Relaxed structures: amorphous Si84Al10P6 oxide

A learned potential made each cell by melting and quenching, and DFT then relaxed it at 0 K.

A cell of the glass, with its volume free (Al4O67P2Si28), relaxed in r2SCAN+rVV10:
101
Lattice="11.2186 0 0 0 11.2186 0 0 0 11.2186" pbc="T T T"
O 8.14 9.812 0.234
O 10.779 10.521 0.25
O 5.898 0.047 0.364
O 2.542 3.488 0.54
O 10.075 7.99 0.595
Si 6.35 1.538 0.698
O 5.101 2.596 0.708
O 5.694 8.827 0.673
Si 5.011 7.411 0.754
O 1.191 1.22 0.941
Si 11 6.735 1.103
O 3.468 7.523 1.153
Si 1.616 2.705 1.612
O 1.951 9.677 1.616
O 5.947 6.577 1.732
Al 0.707 10.828 1.669
O 0.237 3.485 1.771
O 10.139 5.694 2.023
O 0.993 7.263 2.017
O 7.163 1.656 2.065
Si 2.318 8.195 2.115
O 6.675 4.229 2.453
O 4.1 4.972 2.586
Si 10.392 4.24 2.724
O 9.069 3.34 2.786
Si 5.653 5.406 2.758
O 11.07 0.078 3.037
O 2.5 2.796 2.993
Si 7.53 2.951 2.951
Si 3.302 4.065 3.691
O 2.787 8.215 3.661
O 10.96 4.291 4.237
O 6.029 6.079 4.192
O 7.054 2.594 4.427
O 2.217 5.057 4.39
O 4.538 3.609 4.631
Si 11.045 10.86 4.571
O 5.619 8.525 4.677
O 1.027 9.805 4.816
O 3.699 10.416 4.829
Si 2.56 9.286 4.892
O 9.557 10.274 4.912
O 6.885 10.875 5
Si 0.817 4.956 5.244
P 5.797 7.163 5.262
Si 5.923 3.164 5.412
Al 5.342 10.185 5.392
O 0.081 0.942 5.542
O 0.089 6.281 5.83
Si 8.258 10.822 5.784
O 4.516 6.681 5.977
O 6.942 7.094 6.24
O 8.779 1.07 6.331
O 5.368 1.934 6.304
O 6.605 4.293 6.289
O 2.64 8.445 6.302
O 1.281 4.107 6.553
Si 10.331 1.07 6.832
Al 7.313 5.61 7.122
Si 10.403 6.676 7.146
Si 3.522 7.37 7.099
O 10.267 8.283 7.09
O 8.231 9.881 7.147
O 5.285 10.143 7.119
O 9.022 5.849 7.29
Si 4.514 2.261 7.619
O 3.671 3.644 7.569
O 2.72 6.096 7.626
O 10.632 2.406 7.684
Si 2.334 4.531 7.714
O 10.535 10.929 7.743
O 3.436 1.077 7.781
Si 9.654 9.556 7.86
O 4.34 8.045 8.319
O 5.975 5.63 8.418
O 0.071 6.398 8.485
Si 4.97 9.549 8.54
O 8.296 3.055 8.609
O 5.668 2.465 8.785
Si 9.868 2.858 9.04
Si 3.003 0.492 9.23
O 1.612 4.381 9.17
O 9.634 9.189 9.446
O 3.855 10.358 9.429
O 1.453 0.28 9.484
Si 7.013 2.92 9.536
O 6.306 9.558 9.497
Si 0.314 5.282 9.61
O 10.276 4.282 9.652
P 5.57 5.28 9.821
O 4.303 4.409 10.098
O 3.486 1.722 10.182
O 10.159 1.748 10.155
O 6.734 4.392 10.345
Al 0.235 0.745 10.57
O 5.282 6.583 10.555
O 7.372 1.932 10.727
Si 3.868 3.041 10.977
O 0.444 5.985 11.049
Si 9.642 9.352 11.044
Si 6.558 9.884 11.063

A cell of the glass, with its volume free (Al2O66P2Si29), relaxed in r2SCAN+rVV10:
99
Lattice="11.6972 0 0 0 11.6972 0 0 0 11.6972" pbc="T T T"
Si 5.098 0.153 0.035
Si 11.674 2.647 0.014
O 5.824 1.555 0.226
O 1.668 2.359 0.208
O 1.848 7.439 0.346
O 6.707 4.09 0.453
Si 0.283 7.082 0.54
P 2.432 1.066 0.56
O 10.901 1.363 0.628
O 6.814 6.702 0.559
O 1.351 11.683 0.744
Si 3.232 6.71 0.845
O 11.151 3.892 0.854
O 11.165 8.433 0.96
O 4.491 7.731 1.204
O 4.915 11.185 1.508
Si 11.673 0.401 1.644
O 0.064 6.102 1.827
Si 5.935 7.248 1.794
O 3.151 1.304 1.896
O 10.795 10.823 1.995
Si 11.459 9.354 2.234
Si 11.083 4.707 2.261
O 2.792 6.118 2.317
O 1.36 9.645 2.35
O 6.856 8.347 2.596
Si 4.187 0.266 2.721
O 0.561 1.22 2.904
O 5.659 6.082 2.92
O 9.653 4.98 2.98
O 0.132 3.765 3.342
O 5.131 1.209 3.589
O 3.315 10.948 3.607
O 10.969 8.763 3.657
Si 2.236 9.751 3.713
Si 1.007 2.506 3.797
Si 2.61 6.699 3.812
O 2.568 3.071 3.885
O 2.904 8.307 3.887
Si 7.343 8.086 4.143
O 8.371 6.83 4.27
Si 9.243 5.487 4.483
O 1.19 6.316 4.458
Si 5.312 6.26 4.51
O 3.745 6.112 4.782
O 8.037 9.377 4.789
O 1.187 10.08 4.913
O 5.983 7.678 4.953
Si 11.485 9.279 5.138
Si 5.307 1.484 5.185
O 8.401 4.356 5.301
O 1.065 2.038 5.374
O 6.409 2.638 5.442
O 5.91 5.118 5.424
O 10.548 5.754 5.394
Si 2.581 2.727 5.518
O 5.772 0.092 5.823
O 3.869 1.828 5.832
Si 0.26 6.444 5.785
O 10.352 10.194 5.791
Si 6.958 4.059 5.954
O 0.01 8.01 6.088
Si 8.807 9.871 6.134
O 2.56 3.909 6.58
O 8.193 11.25 6.62
Si 6.731 0.049 7.123
O 0.949 5.868 7.111
O 8.694 8.73 7.289
O 6.965 4.42 7.601
Si 1.549 4.48 7.725
O 6.915 1.474 7.797
O 0.264 3.481 7.792
O 7.012 6.899 7.994
O 6.132 10.644 8.159
O 9.617 2.248 8.434
P 6.437 5.56 8.524
Si 8.127 7.999 8.604
O 4.942 5.587 8.652
Si 10.74 3.286 8.83
Al 8.131 1.576 9.053
O 2.349 4.634 9.095
O 10.165 4.771 9.197
O 9.279 7.192 9.377
Si 6.896 10.542 9.601
O 7.416 8.99 9.663
O 8.074 11.614 9.709
Al 3.866 4.786 9.931
O 7.058 5.404 9.91
O 7.49 2.654 10.223
O 11.504 2.758 10.171
Si 9.96 5.985 10.221
O 4.85 3.404 10.337
O 5.732 10.786 10.741
O 11.353 6.491 10.875
Si 6.188 2.922 11.087
O 3.479 0.569 11.257
O 3.694 5.677 11.425
Si 7.404 5.398 11.536
O 9.014 5.534 11.482

A cell of the glass, with its volume free (Al4O67P2Si28), relaxed in r2SCAN+rVV10:
101
Lattice="11.4175 0 0 0 11.4175 0 0 0 11.4175" pbc="T T T"
O 0.693 3.711 0.24
O 10.675 10.045 0.173
Al 4.849 10.087 0.417
O 8.698 5.507 0.481
O 11.291 6.139 0.544
O 6.035 0.179 0.609
O 8.655 0.702 0.981
O 9.559 7.958 1.002
Si 9.843 6.356 1.226
P 10.387 9.199 1.395
Si 5.361 2.891 1.462
O 2.769 4.315 1.529
Si 7.192 0.764 1.645
Si 1.322 3.615 1.745
O 5.314 4.502 1.685
O 4.142 9.207 1.657
O 6.848 2.327 1.833
O 0.266 8.857 2.046
Si 3.939 5.09 2.318
O 9.433 9.935 2.32
O 1.232 2.108 2.381
O 4.366 2.1 2.433
O 3.854 6.67 2.392
O 0.617 4.585 2.835
O 9.839 5.95 2.79
Si 3.822 8.257 2.9
O 7.237 11.214 2.947
O 9.855 3.318 3.401
Si 8.686 10.74 3.527
Si 10.614 4.761 3.574
O 2.438 8.56 3.631
O 1.091 11.101 3.64
O 9.567 0.655 3.689
Al 0.909 9.343 3.66
Si 1.368 1.242 3.788
O 3.853 4.398 3.864
O 5.065 8.447 3.975
Al 4.16 2.454 4.093
Si 9.921 2.044 4.385
O 2.681 1.718 4.58
O 11.006 8.674 4.616
O 8.622 9.783 4.802
O 0.117 1.812 4.874
O 5.618 2.578 5.014
O 10.791 5.059 5.148
O 8.701 7.165 5.094
O 6.775 5.038 5.169
Si 3.457 5.138 5.322
O 3.856 6.658 5.294
Si 9.583 8.535 5.337
O 1.915 4.872 5.452
Si 4.925 7.864 5.472
O 8.92 2.306 5.605
Si 5.898 3.854 5.94
Si 7.54 6.332 5.876
O 6.324 7.39 6.127
Si 0.53 4.845 6.286
O 4.392 4.374 6.37
O 4.185 8.862 6.491
Al 0.45 1.774 6.805
O 9.75 8.664 6.946
O 0.419 3.466 7.059
Si 8.976 1.775 7.153
O 8.223 5.661 7.193
O 10.378 1.032 7.325
O 0.565 6.106 7.275
O 7.665 0.833 7.408
O 6.569 3.61 7.383
O 0.668 9.861 7.398
O 1.741 0.845 7.454
Si 7.858 4.33 8.04
Si 3.684 8.696 8.016
O 8.958 3.129 8.056
Si 10.796 9.112 8.068
Si 1.678 10.865 8.223
O 2.588 7.519 8.273
O 3.109 10.142 8.406
Si 1.156 6.817 8.593
O 6.728 10.099 8.654
Si 7.037 0.268 8.782
O 4.99 8.304 8.896
O 0.015 7.908 8.981
O 10.083 10.139 9.114
O 5.672 0.986 9.308
O 7.439 7.776 9.354
P 6.386 8.769 9.472
O 7.662 4.728 9.59
O 1.332 5.727 9.803
O 1.079 10.954 9.754
O 8.097 0.661 9.926
O 10.321 4.733 9.988
Si 10.969 10.914 10.224
O 10.544 1.007 10.597
Si 8.848 4.492 10.644
Si 5.036 0.983 10.791
Si 0.264 5.048 10.812
O 6.014 9.214 10.897
Si 9.036 1.403 10.989
O 3.898 11.301 10.979
O 8.798 2.967 11.162
O 4.984 2.497 11.336

A cell of the glass, with its volume free (Al4O67P2Si28), relaxed in r2SCAN+rVV10:
101
Lattice="11.1155 0 0 0 11.1155 0 0 0 11.1155" pbc="T T T"
P 8.221 5.234 0.183
O 3.434 11.075 0.201
Al 2.193 9.919 0.28
O 2.604 8.124 0.389
O 8.499 3.813 0.576
O 6.798 5.577 0.584
Si 9.598 7.844 0.74
Si 9.294 2.326 0.859
O 9.184 6.217 0.865
Si 5.801 8.338 0.943
O 4.845 6.993 1.282
O 5.382 9.835 1.325
Si 4.482 0.064 1.399
O 5.258 1.49 1.351
O 1.953 3.623 1.432
O 10.634 2.811 1.552
O 4.954 4.21 1.688
Si 5.641 5.647 1.767
O 8.387 1.505 1.925
O 7.045 8.08 1.978
O 1.679 9.7 2.005
Al 2.258 7.93 2.198
O 9.797 8.395 2.222
Si 0.92 2.721 2.307
O 1.412 1.172 2.359
Si 5.205 2.75 2.361
O 1.223 6.668 2.728
O 3.719 11.076 2.843
Si 2.106 10.982 2.978
O 6.557 2.801 3.231
O 6.309 5.952 3.208
Si 8.011 2.129 3.379
O 4.045 2.549 3.458
Si 6.859 7.469 3.511
O 3.423 8.048 3.451
O 8.986 3.384 3.614
O 0.528 3.146 3.836
Si 9.616 8.354 3.845
Si 0.684 6.46 4.236
O 8.324 7.409 4.171
O 10.569 5.407 4.289
O 9.195 9.836 4.3
Si 10.294 3.836 4.448
O 5.813 8.33 4.391
O 1.644 10.629 4.452
O 8.058 1.026 4.557
O 10.974 7.863 4.579
Si 4.228 8.199 4.822
Si 4.083 3.122 4.953
O 4.254 4.712 5
O 1.838 6.021 5.306
Si 8.534 10.823 5.383
O 2.625 2.903 5.537
O 3.573 9.393 5.698
O 5.28 2.302 5.805
O 4.175 7.018 5.92
Si 2.321 10.371 5.914
O 9.808 3.522 5.96
Si 3.309 5.66 5.986
O 7.246 10.161 6.156
O 0.624 1.48 6.258
O 9.611 0.015 6.524
O 3.055 0.566 6.502
Si 2.124 1.897 6.685
O 1.015 10.091 6.872
O 7.453 2.577 6.995
Si 11.089 0.257 7.141
P 5.976 2.179 7.186
Si 8.796 3.608 7.208
O 8.077 5.092 7.265
O 3.282 5.04 7.458
Si 6.581 10.26 7.631
O 5.945 0.692 7.654
O 5.519 9.061 8.007
O 2.385 2.506 8.107
O 5.259 3.045 8.182
O 8.313 7.594 8.326
Si 7.667 6.129 8.41
O 9.569 3.255 8.515
Al 3.575 3.681 8.535
O 6.087 6.423 8.527
O 11.06 0.806 8.613
O 10.202 9.15 8.8
O 7.724 10.144 8.784
Si 5.331 7.782 9.044
O 1.398 7.685 9.109
Si 8.668 8.91 9.218
O 3.856 7.267 9.38
Al 10.674 2.266 9.452
Si 0.346 8.757 9.711
O 8.279 5.438 9.795
O 0.713 3.358 10.217
O 3.414 3.76 10.249
Si 2.466 7.074 10.181
O 1.057 10.09 10.183
O 6.004 8.267 10.454
O 9.539 1.591 10.627
O 1.959 5.707 10.827
O 8.574 8.597 10.83
Si 1.979 4.039 10.93
O 10.98 7.922 11.06
